Relaxed point defects in AgK3Sn2O6 (P21)

Each is one defect in a periodic cell, named by the atoms that it adds and removes. Nearby atoms may have rearranged, and its site needn't be the most stable one. Unless it was free, the lattice is the bulk crystal's, which may come from another functional.

One O vacancy (Ag8K24O47Sn16, charge +2), loosely relaxed in r2SCAN:
95
Lattice="0.1055 10.1549 7.0352 -0.1055 10.1549 -7.0352 -11.4667 0 6.7551" pbc="T T T"
O -0.284 12.643 -4.596
O -3.99 12.537 -2.834
K -1.859 14.27 -2.795
K -1.577 11.039 -2.599
Sn -1.605 7.486 -2.38
O -5.756 8.928 -2.258
O -0.11 6.171 -1.821
O -2.948 8.869 -1.766
O -0.088 16.44 -1.651
O -3.056 6.188 -1.597
Sn -4.505 7.61 -1.26
O -6.73 12.924 -0.863
K -4.447 10.92 -0.754
O -0.909 12.85 -0.767
O -0.655 2.707 -0.737
O -10.455 8.398 0.337
K -1.667 15.749 0.439
K -7.075 5.919 0.469
K -1.439 5.968 0.596
O -4.921 7.77 0.624
Sn -1.528 2.529 0.945
Sn -7.091 12.713 1.017
Sn -1.352 12.618 1.113
Ag -6.641 9.125 1.444
O -2.874 1.186 1.456
O -2.814 11.256 1.52
O -8.656 11.442 1.496
O -2.819 3.882 1.636
Ag -0.911 9.156 1.564
O -2.893 13.907 1.642
O -8.661 14.139 1.583
Ag -0.679 18.344 1.556
O -5.767 11.258 1.704
O -5.777 3.823 1.966
O -0.017 13.969 1.985
O -5.814 13.88 2.068
K -10.029 6.046 2.182
Sn -4.292 2.506 2.3
Sn -4.241 12.564 2.332
Sn -9.812 12.781 2.428
K -4.315 6.014 2.533
K -4.424 16.104 2.527
O -7.647 7.466 2.553
K -9.631 9.325 2.6
K -3.891 19.373 2.589
O -1.783 7.389 2.7
K -3.901 9.199 2.654
O -2.022 17.401 2.763
K -7.517 4.222 4.053
K -1.729 14.35 4.135
K -7.094 1.003 4.22
O -3.815 12.501 4.237
K -7.406 14.451 4.245
O -9.486 12.673 4.324
K -7.091 11.102 4.385
K -1.346 11.068 4.38
Sn -7.216 17.825 4.433
Sn -7.265 7.572 4.474
O -11.493 8.783 4.506
Sn -1.466 7.557 4.621
O -5.689 8.843 4.761
Ag -10.485 4.179 4.997
O -5.798 6.203 5.036
O -5.783 16.432 5.01
O -8.618 19.211 4.954
O -8.652 8.931 5.126
O -8.715 6.25 5.2
O -8.684 16.546 5.24
O -2.949 6.213 5.261
O -2.842 8.89 5.29
Ag -4.804 4.083 5.402
Ag -10.575 14.356 5.393
Sn -10.126 17.931 5.531
Sn -10.171 7.601 5.594
Ag -4.567 14.276 5.572
Sn -4.386 7.579 5.747
K -9.974 0.905 6.113
K -10.207 10.884 6.138
K -4.386 10.88 6.247
O -6.358 12.947 6.154
K -7.029 5.881 7.498
O -10.67 7.799 7.458
O -4.826 7.729 7.629
Sn -6.997 12.746 7.973
O -8.507 11.422 8.252
Ag -6.532 9.167 8.376
O -8.497 14.073 8.475
O -11.406 11.297 8.613
O -5.651 11.32 8.748
Sn -9.917 12.71 9.075
K -9.914 6.222 9.427
K -9.557 9.369 9.44
O -7.483 7.488 9.55
O -9.54 12.583 11
O -11.359 8.861 11.484

One O vacancy (Ag8K24O47Sn16, charge +1, atomic moments summing to 0.7 μB), loosely relaxed in r2SCAN:
95
Lattice="0.1055 10.1549 7.0352 -0.1055 10.1549 -7.0352 -11.4667 0 6.7551" pbc="T T T"
O -0.224 11.806 -4.736
O -3.997 12.473 -2.861
K -1.857 14.212 -2.776
K -1.591 10.999 -2.504
Sn -1.614 7.45 -2.346
O -0.056 8.77 -2.215
O -5.762 8.951 -2.207
O -0.105 6.148 -1.808
O -2.956 8.836 -1.729
O -3.076 6.149 -1.565
O -0.098 16.433 -1.607
Sn -4.517 7.6 -1.225
O -6.638 12.966 -0.827
O -0.711 2.691 -0.729
K -4.497 10.93 -0.737
O -0.909 12.852 -0.741
O -10.462 8.433 0.326
K -7.117 5.973 0.472
K -1.691 15.762 0.461
K -1.342 5.82 0.614
O -4.963 7.756 0.652
Sn -1.461 2.332 0.999
Sn -1.339 12.625 1.138
Sn -7.114 12.794 1.052
O -3.012 1.136 1.295
O -8.706 11.604 1.44
Ag -0.919 9.136 1.519
Ag -6.683 9.212 1.507
O -2.82 11.255 1.495
O -8.522 14.262 1.602
Ag -0.663 18.345 1.579
O -2.671 3.766 1.739
O -5.793 11.285 1.725
O -2.857 13.902 1.698
O -5.712 3.836 1.92
O 0.005 13.986 2
O -5.749 13.909 2.073
Sn -4.272 2.473 2.267
K -10.029 6.086 2.258
Sn -4.24 12.561 2.34
Sn -9.979 12.981 2.292
K -4.247 5.975 2.502
O -7.715 7.551 2.527
K -3.901 9.191 2.64
K -9.766 9.562 2.607
K -4.41 16.11 2.559
K -3.841 19.362 2.612
O -1.774 7.338 2.665
O -2.009 17.388 2.791
O -9.616 2.415 3.986
K -7.476 4.227 4.083
O -3.801 12.473 4.24
O -9.51 12.679 4.192
K -1.712 14.301 4.187
K -7.42 14.468 4.201
K -7.098 1.03 4.279
K -7.171 11.163 4.339
Sn -7.28 7.62 4.438
K -1.345 11.034 4.409
Sn -7.22 17.864 4.434
Sn -1.464 7.505 4.586
O -5.705 8.876 4.766
O -8.644 19.24 4.927
O -5.806 6.235 4.96
O -5.795 16.459 5.001
Ag -10.479 4.134 5.079
O -8.674 8.956 5.123
O -2.968 6.173 5.239
O -8.711 6.276 5.17
O -2.844 8.849 5.231
O -8.676 16.583 5.23
Ag -10.571 14.327 5.251
Ag -4.746 4.079 5.438
Sn -10.137 17.944 5.529
Sn -10.176 7.611 5.591
Ag -4.561 14.274 5.599
Sn -4.396 7.572 5.717
K -10.215 10.95 6.091
O -6.373 12.988 6.145
K -9.993 0.905 6.197
K -4.454 10.865 6.196
K -6.993 5.958 7.464
O -10.664 7.804 7.459
O -4.777 7.715 7.612
Sn -6.998 12.787 7.97
O -8.549 11.488 8.175
Ag -6.472 9.213 8.448
O -8.457 14.114 8.564
O -11.407 11.312 8.654
O -5.721 11.336 8.773
Sn -9.905 12.738 9.101
K -9.863 6.263 9.438
K -9.545 9.407 9.405
O -7.438 7.537 9.54
O -11.361 8.818 11.42

One K vacancy (Ag8K23O48Sn16, charge -1), loosely relaxed in r2SCAN:
95
Lattice="0.1055 10.1549 7.0352 -0.1055 10.1549 -7.0352 -11.4667 0 6.7551" pbc="T T T"
Ag -0.974 9.148 -5.488
O -3.84 12.587 -2.788
K -1.705 14.346 -2.719
K -1.355 11.153 -2.546
Sn -1.545 7.601 -2.387
O -5.819 8.774 -2.31
O -0.091 16.387 -1.902
O -0.046 6.232 -1.841
O -2.977 8.96 -1.817
O -2.938 6.327 -1.568
Sn -4.474 7.614 -1.269
O -6.632 12.764 -1.009
O -0.926 2.673 -0.772
K -4.481 10.927 -0.844
O -0.63 12.994 -0.673
K -7.152 5.821 0.487
O -4.972 7.809 0.598
K -1.302 16.008 0.628
K -1.286 5.871 0.691
Sn -7.104 12.674 0.874
Sn -1.321 2.525 1.121
Sn -1.256 12.726 1.145
Ag -6.741 9.178 1.335
O -8.552 11.287 1.312
O -8.648 13.952 1.302
O -2.777 11.379 1.394
O -2.813 1.198 1.515
Ag -0.891 9.171 1.475
O -11.505 11.264 1.508
O -5.718 11.298 1.626
O -2.8 3.861 1.688
O -5.712 13.974 1.664
O -2.774 14.029 1.678
O -5.771 3.776 2.02
O 0.029 3.76 2.071
Sn -9.987 12.616 2.063
Sn -4.236 12.67 2.153
Sn -4.195 2.512 2.343
O 0.001 13.917 2.276
K -10.106 5.998 2.396
K -4.298 6.018 2.472
K -4.345 16.157 2.472
O -7.627 7.469 2.553
K -9.722 9.284 2.551
K -3.959 9.332 2.622
K -3.899 19.413 2.64
O -1.861 7.534 2.69
O -1.781 17.61 2.719
O -9.763 12.379 3.981
O -9.656 2.359 4.147
O -4.044 12.499 4.097
K -7.562 4.184 4.161
K -7.173 11.246 4.157
K -7.221 0.81 4.257
K -1.386 11.082 4.377
K -1.977 14.315 4.357
Sn -7.241 7.609 4.47
Sn -7.26 17.585 4.464
Sn -1.454 7.603 4.609
O -11.473 8.887 4.73
O -5.687 8.89 4.764
O -5.751 6.235 5.024
Ag -5.436 14.128 5.003
O -5.728 16.327 5.044
O -8.641 8.953 5.123
O -8.62 18.973 5.133
Ag -10.679 4.082 5.187
O -2.863 8.948 5.246
Ag -10.102 14.249 5.241
O -8.725 16.294 5.228
O -8.647 6.292 5.255
Ag -4.766 4.091 5.404
O -2.883 6.285 5.378
Sn -10.161 17.712 5.622
Sn -10.131 7.618 5.666
Sn -4.375 7.628 5.754
K -10.117 0.727 6.127
K -9.987 11.001 6.179
O -6.604 12.623 6.239
K -4.368 10.98 6.264
K -7.031 5.875 7.523
O -10.592 7.737 7.549
O -10.598 17.888 7.508
O -4.83 7.801 7.634
Sn -6.987 12.634 8.128
Ag -6.569 9.158 8.426
O -11.385 11.279 8.635
O -8.458 11.294 8.575
O -8.509 13.962 8.599
O -5.589 11.281 8.896
Sn -9.91 12.623 9.263
K -9.839 5.885 9.444
O -7.515 7.449 9.577
K -9.632 9.194 9.564
O -11.366 8.886 11.721

One Ag vacancy (Ag7K24O48Sn16, charge -1), loosely relaxed in r2SCAN:
95
Lattice="0.1055 10.1549 7.0352 -0.1055 10.1549 -7.0352 -11.4667 0 6.7551" pbc="T T T"
Ag -0.963 9.09 -5.547
O -3.883 12.543 -2.852
K -1.396 11.059 -2.745
K -1.528 14.256 -2.648
Sn -1.557 7.577 -2.413
O -5.802 8.88 -2.247
O -0.072 6.21 -1.852
O -0.076 16.424 -1.938
O -2.967 8.95 -1.825
O -2.973 6.306 -1.597
Sn -4.474 7.641 -1.264
O -6.462 12.989 -0.865
O -0.879 2.754 -0.817
K -4.254 11.033 -0.74
O -1.02 12.593 -0.703
K -7.129 5.903 0.518
O -4.976 7.803 0.605
K -1.271 15.957 0.596
K -1.327 5.873 0.652
O -8.564 11.322 0.994
Sn -7.056 12.706 0.964
Sn -1.323 2.531 1.057
Ag -6.764 9.193 1.246
Sn -1.327 12.629 1.186
O -2.834 1.211 1.43
O -11.538 11.222 1.382
Ag -0.918 9.184 1.524
O -8.581 13.955 1.566
O -2.773 3.869 1.666
O -5.718 11.296 1.724
O -2.79 11.303 1.713
O -2.834 13.981 1.666
O -5.74 3.808 1.941
Sn -9.991 12.517 1.974
O -5.784 13.941 2.036
O 0.003 13.929 2.121
Sn -4.193 2.526 2.282
Sn -4.24 12.653 2.338
K -10.088 6.024 2.36
K -4.247 5.997 2.496
K -4.317 16.158 2.497
O -7.626 7.526 2.58
K -9.696 9.347 2.551
K -3.899 19.438 2.637
O -1.886 7.512 2.684
K -4.021 9.233 2.654
O -1.807 17.578 2.696
O -9.643 12.022 3.809
O -9.556 2.448 4.078
K -7.441 4.203 4.14
K -7.121 11.035 4.262
O -3.926 12.554 4.269
K -1.814 14.37 4.269
K -7.129 0.963 4.394
K -1.467 11.084 4.403
K -8.044 14.146 4.372
Sn -7.252 7.581 4.505
Sn -7.245 17.743 4.454
Sn -1.455 7.591 4.598
O -11.469 8.849 4.662
O -5.694 8.864 4.822
O 0.065 8.925 4.923
O -5.763 6.221 5.035
O -5.74 16.397 5.03
O -8.669 19.11 5.029
Ag -10.558 4.111 5.199
O -8.639 8.914 5.193
Ag -5.024 14.265 5.19
O -8.679 6.247 5.254
O -2.873 8.907 5.268
O -8.638 16.48 5.259
Ag -4.56 4.139 5.424
O -2.897 6.231 5.353
Sn -10.171 17.782 5.58
Sn -10.158 7.599 5.659
Sn -4.373 7.589 5.779
K -10.213 0.78 5.974
K -10.167 11.012 6.109
O -6.601 12.793 6.167
K -4.384 10.934 6.291
K -6.997 5.837 7.546
O -10.651 7.73 7.532
O -10.583 17.907 7.477
O -4.821 7.773 7.658
Sn -6.991 12.688 8.062
O -8.489 11.356 8.423
Ag -6.561 9.191 8.453
O -8.479 14.022 8.586
O -11.382 11.281 8.715
O -11.403 3.709 8.798
O -5.619 11.31 8.821
Sn -9.895 12.668 9.207
K -9.957 5.945 9.408
K -9.609 9.25 9.504
O -7.488 7.469 9.562

One interstitial O atom (Ag8K24O49Sn16, charge -2), loosely relaxed in r2SCAN:
97
Lattice="0.1055 10.1549 7.0352 -0.1055 10.1549 -7.0352 -11.4667 0 6.7551" pbc="T T T"
Ag -1.02 9.235 -5.331
O -0.425 13.348 -3.966
O -4.156 12.617 -2.657
K -1.476 11.189 -2.648
K -2.127 14.342 -2.457
Sn -1.577 7.64 -2.446
O -5.813 8.837 -2.257
O -0.124 6.294 -1.945
O -0.115 16.271 -1.878
O -2.979 8.952 -1.755
O -3.015 6.281 -1.723
Sn -4.487 7.61 -1.274
O -6.745 12.83 -0.902
O -1.656 2.381 -0.669
K -4.507 10.926 -0.74
O -0.82 12.872 -0.682
K -1.394 5.803 0.528
K -7.182 5.857 0.473
O -4.948 7.797 0.603
K -1.234 16.013 0.689
Sn -7.151 12.702 0.991
O -8.617 11.341 1.21
Sn -1.309 12.674 1.169
Sn -1.285 2.576 1.251
Ag -6.712 9.225 1.406
O -11.471 11.157 1.367
Ag -0.897 9.076 1.486
O -2.831 11.362 1.474
O -5.75 11.328 1.737
O -8.542 14.011 1.68
O -2.766 14.028 1.716
O -2.86 3.952 1.757
O -5.722 14 1.807
O -2.758 1.254 1.927
Sn -10.094 12.654 2.036
O -5.819 3.836 2.11
Sn -4.238 12.696 2.241
O 0.029 13.856 2.212
Sn -4.209 2.587 2.428
K -10.076 5.963 2.448
K -4.282 16.197 2.437
K -4.356 6.056 2.525
K -9.679 9.344 2.535
O -7.574 7.484 2.552
K -3.93 9.302 2.643
O -1.842 7.406 2.702
O -1.865 17.681 2.661
K -4.006 19.461 2.683
O -9.437 12.339 3.921
K -7.473 14.256 4.104
K -7.687 4.142 4.178
O -3.973 12.524 4.16
K -7.172 0.873 4.285
K -1.27 11.019 4.353
K -7.01 11.143 4.393
K -1.637 14.291 4.408
Sn -7.233 17.664 4.414
Sn -7.243 7.611 4.482
Sn -1.464 7.542 4.628
O -11.485 8.934 4.659
O -5.683 8.9 4.749
Ag -10.6 14.009 4.93
O -5.747 16.35 5.033
O -5.748 6.287 5.104
O -8.639 8.945 5.144
O -8.651 16.304 5.128
O -8.642 18.956 5.076
O -8.678 6.298 5.174
O -2.849 8.974 5.164
Ag -4.687 14.268 5.392
Ag -4.996 4.167 5.453
Ag -10.448 3.265 5.571
O -2.875 6.367 5.577
Sn -10.183 7.607 5.592
Sn -10.142 17.597 5.589
Sn -4.368 7.72 5.795
K -10.127 10.955 6.045
K -10.104 0.424 6.227
O -6.475 12.997 6.233
K -3.911 11.153 6.411
O -10.981 3.71 7.512
K -7.144 5.888 7.532
O -10.618 7.74 7.481
O -10.5 17.8 7.484
O -4.854 7.915 7.658
Sn -6.937 12.714 8.087
Ag -6.631 9.261 8.279
O -8.427 11.306 8.329
O -11.398 11.218 8.559
O -8.508 13.96 8.635
O -5.567 11.351 8.806
Sn -9.894 12.549 9.123
K -10.269 5.782 9.27
O -7.449 7.507 9.526
K -9.593 9.193 9.52
O -9.577 12.243 11.033
O -11.335 8.757 11.653

One interstitial O atom (Ag8K24O49Sn16, charge -1, atomic moments summing to 0.9 μB), loosely relaxed in r2SCAN:
97
Lattice="0.1055 10.1549 7.0352 -0.1055 10.1549 -7.0352 -11.4667 0 6.7551" pbc="T T T"
Ag -0.993 9.202 -5.408
O -0.357 13.458 -3.986
K -1.444 11.159 -2.682
O -4.114 12.585 -2.729
Sn -1.579 7.633 -2.444
K -2.116 14.326 -2.438
O -5.815 8.844 -2.26
O -0.128 6.272 -1.945
O -0.115 16.286 -1.857
O -2.976 8.957 -1.757
O -3.021 6.286 -1.71
Sn -4.489 7.62 -1.273
O -6.75 12.831 -0.884
K -10.19 10.59 -0.779
O -1.285 2.446 -0.736
K -4.475 10.94 -0.742
O -0.828 12.811 -0.711
K -7.155 5.859 0.489
K -1.414 5.878 0.545
O -4.948 7.793 0.606
K -1.266 16.026 0.683
Sn -7.123 12.692 1.017
Sn -1.31 12.663 1.148
Sn -1.248 2.606 1.294
O -8.592 11.329 1.27
Ag -6.708 9.198 1.388
O -11.456 11.207 1.429
Ag -0.912 9.087 1.455
O -2.808 11.342 1.526
O -2.833 3.929 1.681
O -8.556 13.994 1.683
O -2.785 14.018 1.655
O -2.741 1.26 1.756
O -5.725 11.318 1.759
O -5.73 13.983 1.873
O -5.801 3.829 2.069
Sn -10.043 12.63 2.112
O 0.02 13.881 2.163
Sn -4.221 12.687 2.266
Sn -4.207 2.569 2.363
K -10.08 5.985 2.407
K -4.301 16.201 2.438
K -4.339 6.043 2.525
O -7.59 7.473 2.56
K -9.684 9.314 2.553
K -3.944 9.273 2.643
O -1.847 7.424 2.711
O -1.865 17.676 2.667
K -3.976 19.473 2.679
O -9.452 12.343 3.999
K -7.496 14.269 4.135
K -7.701 4.135 4.17
O -3.869 12.573 4.186
K -7.178 0.877 4.278
K -1.317 10.988 4.278
K -1.684 14.366 4.286
K -7.062 11.099 4.369
Sn -7.241 17.672 4.433
Sn -7.249 7.584 4.489
Sn -1.471 7.549 4.635
O -11.481 8.914 4.656
O -5.69 8.881 4.758
Ag -10.602 14.039 5.01
O -5.753 16.356 5.044
O -5.751 6.259 5.101
O -8.649 18.976 5.077
O -8.685 6.268 5.191
O -8.643 8.918 5.152
O -2.857 8.971 5.194
O -8.659 16.324 5.183
Ag -4.995 4.125 5.408
Ag -4.715 14.286 5.376
Ag -10.688 3.249 5.595
O -2.884 6.351 5.551
Sn -10.185 7.583 5.598
Sn -10.153 17.627 5.6
Sn -4.376 7.696 5.798
K -10.12 10.919 6.09
O -6.462 12.933 6.213
K -4.043 11.095 6.356
O -11.022 3.777 7.516
K -7.134 5.873 7.543
O -10.642 7.735 7.482
O -10.549 17.881 7.486
O -4.85 7.904 7.664
Sn -6.943 12.702 8.072
Ag -6.627 9.227 8.326
O -8.422 11.308 8.407
O -11.387 11.233 8.572
O -8.504 13.962 8.617
O -5.557 11.337 8.781
Sn -9.904 12.575 9.13
K -10.236 5.822 9.31
O -7.476 7.48 9.548
K -9.614 9.186 9.517
O -9.65 12.345 11.069
O -11.345 8.774 11.655

One interstitial K atom (Ag8K25O48Sn16, charge +1), loosely relaxed in r2SCAN:
97
Lattice="0.1055 10.1549 7.0352 -0.1055 10.1549 -7.0352 -11.4667 0 6.7551" pbc="T T T"
Ag -0.895 9.152 -5.718
O -3.987 12.504 -2.899
K -1.478 11.115 -2.807
K -1.894 14.3 -2.732
Sn -1.557 7.54 -2.636
O -5.866 8.838 -2.241
O -3.03 8.911 -2.112
O -0.053 6.227 -2.043
O -0.133 8.885 -2.049
O -0.069 16.33 -1.814
O -2.94 6.289 -1.726
Sn -4.468 7.603 -1.378
K -4.593 10.932 -0.879
O -6.651 12.818 -0.903
O -0.797 2.953 -0.69
O -0.855 12.691 -0.726
K -1.867 9.22 0.141
K -7.188 5.821 0.459
O -4.551 7.997 0.531
K -1.346 5.868 0.625
K -1.303 15.914 0.642
Sn -7.125 12.641 0.972
Sn -1.325 2.622 1.143
Sn -1.33 12.644 1.158
O -2.852 1.278 1.315
Ag -6.546 9.068 1.388
O -8.607 11.305 1.371
O -2.855 11.311 1.427
O -11.54 11.305 1.495
O -8.64 13.967 1.473
O -2.824 3.917 1.719
O -5.74 11.243 1.704
O -2.823 13.961 1.682
O -5.779 3.802 1.857
O -5.802 13.889 1.959
O 0.028 13.91 2.049
Sn -10.031 12.624 2.126
Sn -4.25 2.525 2.219
O -0.011 3.778 2.224
K -10.054 5.951 2.337
Sn -4.251 12.609 2.256
K -4.363 6.065 2.439
O -7.515 7.417 2.537
K -9.696 9.224 2.486
K -4.357 16.099 2.503
O -7.508 17.485 2.53
O -1.778 17.619 2.489
K -3.819 19.424 2.451
Ag -0.658 9.353 2.637
O -1.764 7.521 2.847
K -3.946 9.349 2.856
O -9.669 12.49 4.048
O -9.595 2.413 4.078
K -7.501 4.169 4.077
K -7.57 14.312 4.072
K -7.191 0.907 4.213
K -7.237 11.041 4.209
O -3.875 12.448 4.179
K -1.716 14.315 4.231
Sn -7.282 7.531 4.484
Sn -7.256 17.669 4.458
Sn -1.517 7.502 4.807
O -5.755 8.818 4.867
K -1.552 11.128 4.937
O -8.711 19.033 4.945
O -5.782 6.157 5.007
O -8.718 8.886 5.039
O -5.742 16.33 5.086
O -8.707 6.226 5.249
O -0.019 8.853 5.164
Ag -10.603 14.17 5.238
Ag -10.461 4.141 5.289
O -8.665 16.379 5.256
Ag -4.786 4.031 5.371
O -2.937 8.852 5.397
Ag -4.814 14.16 5.353
O -2.937 6.173 5.479
Sn -10.214 7.586 5.598
Sn -10.145 17.731 5.639
Sn -4.443 7.518 5.82
K -10.044 0.795 6.09
K -10.122 10.933 6.121
O -6.587 12.811 6.099
K -4.537 10.891 6.245
K -7.053 5.78 7.491
O -10.738 7.753 7.457
O -10.488 17.886 7.535
O -4.899 7.648 7.69
Sn -7.028 12.675 7.984
O -8.528 11.345 8.358
Ag -6.458 9.116 8.47
O -8.505 13.99 8.549
O -11.434 11.27 8.76
O -5.662 11.289 8.756
Sn -9.903 12.637 9.209
K -9.331 9.116 9.295
K -10.034 5.974 9.388

One interstitial Ag atom (Ag9K24O48Sn16, charge +1), loosely relaxed in r2SCAN:
97
Lattice="0.1055 10.1549 7.0352 -0.1055 10.1549 -7.0352 -11.4667 0 6.7551" pbc="T T T"
Ag -1.045 9.166 -5.67
K -1.436 11.133 -2.757
O -3.911 12.545 -2.798
K -1.858 14.393 -2.794
Sn -1.559 7.569 -2.421
O -5.789 8.823 -2.241
O -0.052 6.232 -1.876
O -0.116 8.907 -1.856
O -3.025 6.247 -1.776
O -0.08 16.323 -1.784
O -2.952 8.915 -1.688
Sn -4.504 7.557 -1.257
K -4.604 10.951 -0.864
O -6.615 12.841 -0.902
O -0.812 12.78 -0.77
O -0.873 2.743 -0.731
Ag -1.846 9.698 0.135
K -1.532 5.453 0.298
K -7.1 5.824 0.488
O -4.862 7.748 0.634
K -1.29 16.009 0.744
Sn -7.066 12.665 0.978
Sn -1.22 12.693 1.124
Sn -1.275 2.446 1.153
Ag -6.634 9.131 1.376
O -8.525 11.309 1.386
O -11.419 11.245 1.542
O -2.716 11.298 1.452
O -8.577 13.972 1.494
O -2.719 1.088 1.6
O -2.819 3.752 1.64
O -2.775 13.947 1.64
Ag -0.589 7.842 1.749
O -5.658 11.257 1.677
O -5.745 3.733 2.017
O -5.743 13.902 1.97
O 0.022 3.731 2.128
Sn -9.968 12.622 2.141
Sn -4.188 12.608 2.237
Sn -4.192 2.432 2.322
K -9.993 5.996 2.333
K -4.379 5.949 2.53
O -7.554 7.432 2.539
K -9.718 9.241 2.466
K -4.301 16.115 2.493
K -3.979 19.363 2.637
O -1.816 17.694 2.707
K -3.916 9.269 2.758
O -2.082 7.279 2.953
O -9.61 2.396 4.058
K -7.482 4.174 4.126
O -9.604 12.518 4.062
K -7.506 14.298 4.139
K -7.189 0.905 4.231
K -7.134 11.066 4.245
O -3.796 12.463 4.15
K -1.706 14.294 4.182
K -1.33 11.038 4.382
Sn -7.223 7.563 4.464
Sn -7.256 17.698 4.491
Sn -1.501 7.51 4.837
O -5.701 8.858 4.851
O -5.746 6.204 5.048
O 0.069 8.81 4.958
O -8.681 8.911 5.001
O -5.774 16.326 5.06
Ag -10.519 4.068 5.241
O -8.664 6.255 5.23
O -8.641 19.051 5.161
Ag -10.558 14.188 5.273
O -8.685 16.378 5.254
O -2.876 8.898 5.391
Ag -4.739 14.162 5.362
Ag -4.724 4.083 5.466
O -2.906 6.224 5.647
Sn -10.132 7.605 5.61
Sn -10.151 17.729 5.658
Sn -4.415 7.587 5.87
K -10.068 0.792 6.124
K -10.035 10.944 6.169
O -6.465 12.826 6.155
K -4.296 10.95 6.288
K -7.061 5.876 7.538
O -10.274 7.805 7.545
O -10.639 17.922 7.525
O -4.945 7.751 7.723
Sn -6.93 12.659 8.035
Ag -6.68 9.165 8.4
O -8.397 11.326 8.464
O -8.452 13.993 8.511
O -11.322 11.334 8.646
O -5.55 11.248 8.764
O -11.401 14.001 8.839
Sn -9.859 12.68 9.165
K -9.829 5.885 9.498
O -7.549 7.451 9.622
K -9.639 9.366 9.631

One interstitial Sn atom (Ag8K24O48Sn17, charge +4), loosely relaxed in r2SCAN:
97
Lattice="0.1055 10.1549 7.0352 -0.1055 10.1549 -7.0352 -11.4667 0 6.7551" pbc="T T T"
Ag -0.981 9.281 -5.868
O -4.101 12.529 -2.905
K -1.367 11.1 -2.849
K -2.004 14.189 -2.742
Sn -1.405 7.577 -2.511
O -5.66 8.8 -2.258
O -2.977 6.385 -1.92
O -2.769 9.047 -1.591
O -0.148 16.356 -1.645
Sn -4.435 7.567 -1.276
K -4.835 11.033 -1.006
O -6.874 12.781 -0.934
O -0.825 12.675 -0.828
O -0.972 2.998 -0.72
Sn -2.386 9.28 0.39
K -7.413 5.825 0.532
K -1.304 5.777 0.597
O -4.068 8.155 0.619
K -1.707 16.057 0.643
Sn -1.339 12.589 1.025
Sn -7.239 12.664 0.961
Sn -1.366 2.62 1.136
O -2.899 11.127 1.057
O -11.489 11.355 1.415
O -8.749 13.987 1.424
O -2.8 1.227 1.499
O -5.744 11.224 1.545
O -2.904 13.778 1.541
O -2.933 3.901 1.605
O -8.578 11.326 1.645
Ag -6.593 9.255 1.739
O -5.88 3.779 1.927
O -0.059 11.192 1.925
O -0.086 13.844 2.026
O -5.898 13.851 1.983
K -10.327 6.009 2.141
Sn -4.3 2.517 2.202
Ag -0.575 9.094 2.159
Sn -4.363 12.571 2.18
Sn -10.092 12.669 2.188
O -0.114 3.787 2.277
K -4.443 6.05 2.485
K -9.77 9.206 2.529
O -7.354 7.485 2.576
K -4.555 16.062 2.637
O -7.208 17.453 2.576
O -1.588 17.801 2.62
O -1.906 7.517 2.657
K -3.735 19.422 2.655
K -3.921 9.563 3.215
O -3.857 12.3 4.047
K -7.22 0.932 4.062
K -7.675 4.166 4.075
O -9.756 12.601 4.121
K -7.606 14.297 4.108
K -1.834 14.282 4.172
K -7.265 11.075 4.339
Sn -7.167 17.67 4.51
Sn -1.476 7.445 4.618
Sn -7.204 7.556 4.551
O -11.46 8.897 4.81
K -1.02 11.094 4.753
O -11.487 6.215 4.856
O -5.657 8.833 5.015
O -8.562 19.072 4.956
O -5.77 6.177 5.133
O -8.626 8.898 5.131
O -8.705 16.41 5.114
Ag -10.607 4.085 5.209
Ag -4.95 4.055 5.216
O -8.657 6.249 5.235
O -2.971 6.171 5.155
Ag -10.707 14.245 5.225
O -5.777 16.35 5.427
O -2.686 8.815 5.477
Ag -4.816 13.975 5.458
Sn -10.128 17.802 5.457
Sn -10.111 7.579 5.689
Sn -4.332 7.507 5.854
K -10.099 10.938 6.127
O -6.633 12.866 6.119
K -9.729 0.792 6.257
K -4.274 10.891 6.308
O -10.528 18.213 7.305
K -7.087 5.767 7.497
O -10.591 7.674 7.568
O -4.547 7.586 7.764
Sn -7.082 12.685 7.998
Ag -6.219 9.054 8.407
O -8.564 11.352 8.402
O -8.615 13.986 8.569
O -5.662 11.274 8.666
Sn -9.979 12.611 9.195
K -9.121 9.054 9.272
K -10.001 5.924 9.445
O -11.26 8.642 11.102
O -9.73 12.463 11.124
